Relaxed structures: I-42d CdGeAs2(101) on F-43m BN(110)

2 cells of CdGeAs2(101) on 9 of BN(110), with [010] along [1-11]; the film is strained by +4.9% and +4.1% in the plane and −3.5% along its normal. The learned potential PET-MAD placed the film on the substrate, for up to three pairs of terminations. DFT then relaxed up to 6 Å on each side of the interface, with the rest of the substrate held and the rest of the film rigid, and the same atoms of each slab alone.

The interface (40 As, 99 B, 20 Cd, 20 Ge and 99 N atoms), relaxed in r2SCAN+rVV10:
278
Lattice="-5.1061 3.6106 0 -7.6592 -10.8317 0 0 0 53.76" pbc="T T F"
N -11.489 -8.067 6.944
N -8.936 -8.067 6.944
N -6.383 -8.067 6.944
N -8.936 -4.456 6.944
N -6.383 -4.456 6.944
N -3.83 -4.456 6.944
N -6.383 -0.846 6.944
N -3.83 -0.846 6.944
N -1.277 -0.846 6.944
B -10.213 -7.411 7.163
B -7.66 -7.411 7.163
B -10.213 -3.8 7.163
B -7.66 -3.8 7.163
B -5.107 -3.8 7.163
B -7.66 -0.19 7.163
B -5.107 -0.19 7.163
B -2.554 -0.19 7.163
B -5.107 3.421 7.163
N -7.659 -9.908 8.185
B -8.936 -9.031 8.167
N -10.213 -6.298 8.185
N -7.659 -6.298 8.185
N -5.106 -6.298 8.185
B -11.489 -5.42 8.167
B -8.936 -5.42 8.167
B -6.383 -5.42 8.167
N -7.659 -2.687 8.185
N -5.106 -2.687 8.185
N -2.553 -2.687 8.185
B -8.936 -1.809 8.167
B -6.383 -1.809 8.167
B -3.83 -1.809 8.167
N -5.106 0.923 8.185
N -2.553 0.923 8.185
B -6.383 1.801 8.167
B -3.83 1.801 8.167
N -8.936 -8.125 9.492
N -6.383 -8.125 9.492
B -10.212 -7.225 9.508
B -7.659 -7.225 9.508
N -8.936 -4.515 9.492
N -6.383 -4.515 9.492
N -3.83 -4.515 9.492
B -10.212 -3.614 9.508
B -7.659 -3.614 9.508
B -5.106 -3.614 9.508
N -6.383 -0.904 9.492
N -3.83 -0.904 9.492
N -1.277 -0.904 9.492
B -7.659 -0.004 9.508
B -5.106 -0.004 9.508
B -2.553 -0.004 9.508
N -3.83 2.706 9.492
B -5.106 3.607 9.508
N -7.659 -9.929 10.76
B -8.936 -9.026 10.76
B -6.383 -9.026 10.76
N -10.212 -6.318 10.76
N -7.659 -6.319 10.76
N -5.106 -6.318 10.76
B -8.936 -5.416 10.76
B -6.383 -5.416 10.76
B -3.83 -5.416 10.76
N -7.659 -2.708 10.76
N -5.106 -2.708 10.76
N -2.553 -2.708 10.76
B -6.383 -1.805 10.76
B -3.83 -1.805 10.76
B -1.277 -1.805 10.76
N -5.106 0.903 10.76
N -2.553 0.903 10.76
B -3.83 1.805 10.76
N -8.936 -8.124 12.037
N -6.383 -8.124 12.037
B -10.212 -7.221 12.037
B -7.659 -7.221 12.037
B -5.106 -7.221 12.037
N -8.936 -4.513 12.037
N -6.383 -4.513 12.037
N -3.83 -4.513 12.037
B -7.659 -3.611 12.037
B -5.106 -3.611 12.037
B -2.553 -3.611 12.037
N -6.383 -0.903 12.037
N -3.83 -0.903 12.037
N -1.276 -0.903 12.037
B -5.106 0 12.037
B -2.553 0 12.037
B 0 0 12.037
N -3.83 2.708 12.037
N -7.659 -9.929 13.313
B -8.936 -9.026 13.313
B -6.383 -9.026 13.313
N -10.212 -6.318 13.313
N -7.659 -6.319 13.313
N -5.106 -6.318 13.313
B -8.936 -5.416 13.313
B -6.383 -5.416 13.313
B -3.83 -5.416 13.313
N -7.659 -2.708 13.313
N -5.106 -2.708 13.313
N -2.553 -2.708 13.313
B -6.383 -1.805 13.313
B -3.83 -1.805 13.313
B -1.277 -1.805 13.313
N -5.106 0.903 13.313
N -2.553 0.903 13.313
B -3.83 1.805 13.313
N -8.936 -8.124 14.59
N -6.383 -8.124 14.59
B -10.212 -7.221 14.59
B -7.659 -7.221 14.59
B -5.106 -7.221 14.59
N -8.936 -4.513 14.59
N -6.383 -4.513 14.59
N -3.83 -4.513 14.59
B -7.659 -3.611 14.59
B -5.106 -3.611 14.59
B -2.553 -3.611 14.59
N -6.383 -0.903 14.59
N -3.83 -0.903 14.59
N -1.276 -0.903 14.59
B -5.106 0 14.59
B -2.553 0 14.59
B 0 0 14.59
N -3.83 2.708 14.59
N -7.659 -9.929 15.866
B -8.936 -9.026 15.866
B -6.383 -9.026 15.866
N -10.212 -6.318 15.866
N -7.659 -6.319 15.866
N -5.106 -6.318 15.866
B -8.936 -5.416 15.866
B -6.383 -5.416 15.866
B -3.83 -5.416 15.866
N -7.659 -2.708 15.866
N -5.106 -2.708 15.866
N -2.553 -2.708 15.866
B -6.383 -1.805 15.866
B -3.83 -1.805 15.866
B -1.276 -1.805 15.866
N -5.106 0.903 15.866
N -2.553 0.903 15.866
B -3.83 1.805 15.866
N -8.934 -8.13 17.129
N -6.38 -8.127 17.142
B -7.664 -7.239 17.125
N -8.935 -4.513 17.133
N -6.387 -4.512 17.14
N -3.833 -4.511 17.137
B -10.215 -3.62 17.123
B -7.666 -3.614 17.119
B -5.107 -3.614 17.122
N -6.38 -0.904 17.136
N -3.826 -0.912 17.139
N -1.273 -0.909 17.139
B -7.656 -0.005 17.124
B -5.1 -0.003 17.133
B -2.551 -0.004 17.13
N -3.823 2.699 17.143
B -5.092 3.598 17.13
B -10.21 -7.226 17.153
N -7.643 -9.935 18.439
B -8.928 -9.056 18.445
N -10.195 -6.314 18.449
N -7.663 -6.309 18.445
N -5.117 -6.282 18.444
B -6.398 -5.426 18.442
N -7.66 -2.673 18.436
N -5.112 -2.699 18.446
N -2.549 -2.697 18.445
N -2.552 0.911 18.44
B -11.469 -5.453 18.467
B -8.943 -5.433 18.456
B -3.838 -5.412 18.46
B -6.38 -1.804 18.464
B -3.828 -1.818 18.471
N -5.104 0.92 18.452
B -6.378 1.798 18.475
B -3.819 1.809 18.488
B -7.662 -7.435 19.489
B -10.211 -3.775 19.465
B -7.676 -3.756 19.454
B -5.1 -3.783 19.486
B -7.656 -0.181 19.482
B -5.102 -0.175 19.489
B -2.552 -0.185 19.472
B -5.091 3.407 19.49
N -8.91 -8.158 19.643
N -11.486 -8.083 19.707
N -6.364 -8.07 19.685
B -10.18 -7.319 19.686
N -3.836 -4.454 19.694
N -8.932 -4.417 19.653
N -6.401 -4.449 19.711
N -3.83 -0.858 19.689
N -6.383 -0.847 19.687
N -1.282 -0.85 19.698
As -9.497 -6.557 21.645
Cd -6.983 -5.936 21.613
Cd -9.397 -9.028 22.433
As -4.162 0.771 22.652
As -4.802 -6.271 22.91
Ge -10.15 -5.076 23.41
As -5.98 -2.523 23.62
Ge -3.892 -1.349 23.815
As -7.299 -9.683 23.88
Ge -4.747 2.372 24.474
Ge -5.992 -4.839 24.559
As -8.377 -5.544 25.108
As -1.965 -2.014 25.066
Cd -7.042 -1.06 25.67
Cd -8.366 -8.133 25.79
As -3.258 2.091 26.408
As -4.492 -5.123 26.457
Cd -9.354 -4.105 27.083
Cd -2.971 -0.494 27.083
As -6.695 -8.571 27.82
As -5.419 -1.35 27.82
Ge -11.663 -7.423 28.345
Ge -5.28 -3.812 28.345
As -7.546 -4.678 28.972
As -1.164 -1.067 28.972
Ge -7.616 -7.11 29.588
Ge -6.339 0.111 29.588
As -9.979 -7.805 30.113
As -3.596 -4.194 30.113
Cd -8.704 -3.172 30.857
Cd -2.321 0.439 30.857
As -6.131 -7.474 31.509
As -4.855 -0.253 31.509
Cd -11.029 -6.473 32.164
Cd -4.646 -2.863 32.164
As -7.094 -3.718 32.901
As -0.711 -0.108 32.901
Ge -6.955 -6.181 33.427
Ge -5.679 1.04 33.427
As -9.221 -7.046 34.054
As -2.839 -3.436 34.054
Ge -9.291 -9.478 34.67
Ge -8.014 -2.257 34.67
As -5.271 -6.563 35.195
As -3.994 0.658 35.195
Cd -10.379 -5.54 35.938
Cd -3.996 -1.93 35.938
As -7.806 -9.843 36.591
As -6.53 -2.622 36.591
Cd -6.321 -5.231 37.246
Cd -5.044 1.99 37.246
As -8.769 -6.087 37.983
As -2.386 -2.476 37.983
Ge -8.63 -8.55 38.508
Ge -7.354 -1.328 38.508
As -4.514 -5.804 39.135
As -3.237 1.417 39.135
Ge -9.689 -4.626 39.752
Ge -3.306 -1.015 39.752
As -6.946 -8.932 40.276
As -5.669 -1.711 40.276
Cd -5.671 -4.298 41.02
Cd -4.394 2.923 41.02
As -8.174 -4.931 41.653
As -1.823 -1.29 41.687
Cd -6.662 -0.3 42.288
Cd -7.766 -7.484 42.401
As -10.288 -8.319 42.989
As -3.989 -4.771 42.984
Ge -8.925 -3.633 43.583
Ge -2.629 0.072 43.59
As -4.854 -0.806 44.197
Ge -11.592 -6.752 44.25
As -6.051 -8.009 44.469
Ge -4.866 -3.286 44.792
As -7.17 -4.141 45.31
As -0.913 -0.052 45.378
Cd -6.365 0.934 45.56
Cd -7.899 -1.948 46.357
As -3.54 -3.209 46.836

The strained slab of I-42d CdGeAs2(101) alone (40 As, 20 Cd and 20 Ge atoms), relaxed in r2SCAN+rVV10:
80
Lattice="-5.1061 3.6106 0 -7.6592 -10.8317 0 0 0 40.32" pbc="T T F"
As -9.606 -6.426 7.34
Cd -7.142 -6.374 7.824
Cd -9.374 -8.744 8.642
As -4.84 -6.338 8.893
As -4.057 0.855 8.855
Ge -9.995 -5.189 9.405
As -5.913 -2.491 9.752
As -7.217 -9.622 9.969
Ge -3.844 -1.287 9.996
Ge -5.921 -4.862 10.618
Ge -4.734 2.447 10.626
As -8.305 -5.513 11.215
As -1.921 -2.011 11.205
Cd -7.003 -1.063 11.8
Cd -8.29 -8.099 11.903
As -3.205 2.124 12.522
As -4.45 -5.119 12.552
Cd -9.304 -4.087 13.195
Cd -2.922 -0.477 13.195
As -6.646 -8.553 13.932
As -5.37 -1.332 13.932
Ge -11.614 -7.405 14.457
Ge -5.231 -3.795 14.457
As -7.497 -4.66 15.084
As -1.115 -1.05 15.084
Ge -7.566 -7.092 15.7
Ge -6.29 0.129 15.7
As -9.929 -7.788 16.225
As -3.547 -4.177 16.225
Cd -8.654 -3.154 16.969
Cd -2.272 0.456 16.969
As -6.082 -7.457 17.621
As -4.805 -0.236 17.621
Cd -10.979 -6.456 18.276
Cd -4.597 -2.845 18.276
As -7.045 -3.701 19.013
As -0.662 -0.09 19.013
Ge -6.906 -6.164 19.538
Ge -5.63 1.058 19.538
As -9.172 -7.029 20.166
As -2.789 -3.418 20.166
Ge -9.241 -9.461 20.782
Ge -7.965 -2.24 20.782
As -5.221 -6.546 21.306
As -3.945 0.675 21.306
Cd -10.329 -5.523 22.05
Cd -3.947 -1.912 22.05
As -7.757 -9.826 22.703
As -6.48 -2.605 22.703
Cd -6.272 -5.214 23.358
Cd -4.995 2.007 23.358
As -8.72 -6.07 24.095
As -2.337 -2.459 24.095
Ge -8.581 -8.532 24.62
Ge -7.304 -1.311 24.62
As -4.464 -5.787 25.247
As -3.188 1.434 25.247
Ge -9.64 -4.609 25.863
Ge -3.257 -0.998 25.863
As -6.896 -8.914 26.388
As -5.62 -1.693 26.388
Cd -5.622 -4.281 27.132
Cd -4.345 2.94 27.132
As -8.124 -4.913 27.765
As -1.774 -1.273 27.799
Cd -6.613 -0.283 28.399
Cd -7.717 -7.467 28.512
As -10.239 -8.302 29.101
As -3.94 -4.753 29.096
Ge -8.875 -3.615 29.695
Ge -2.579 0.089 29.702
As -4.804 -0.788 30.309
Ge -11.542 -6.735 30.362
As -6.002 -7.991 30.581
Ge -4.817 -3.269 30.904
As -7.121 -4.123 31.422
As -0.864 -0.035 31.49
Cd -6.316 0.951 31.672
Cd -7.85 -1.93 32.469
As -3.491 -3.192 32.947
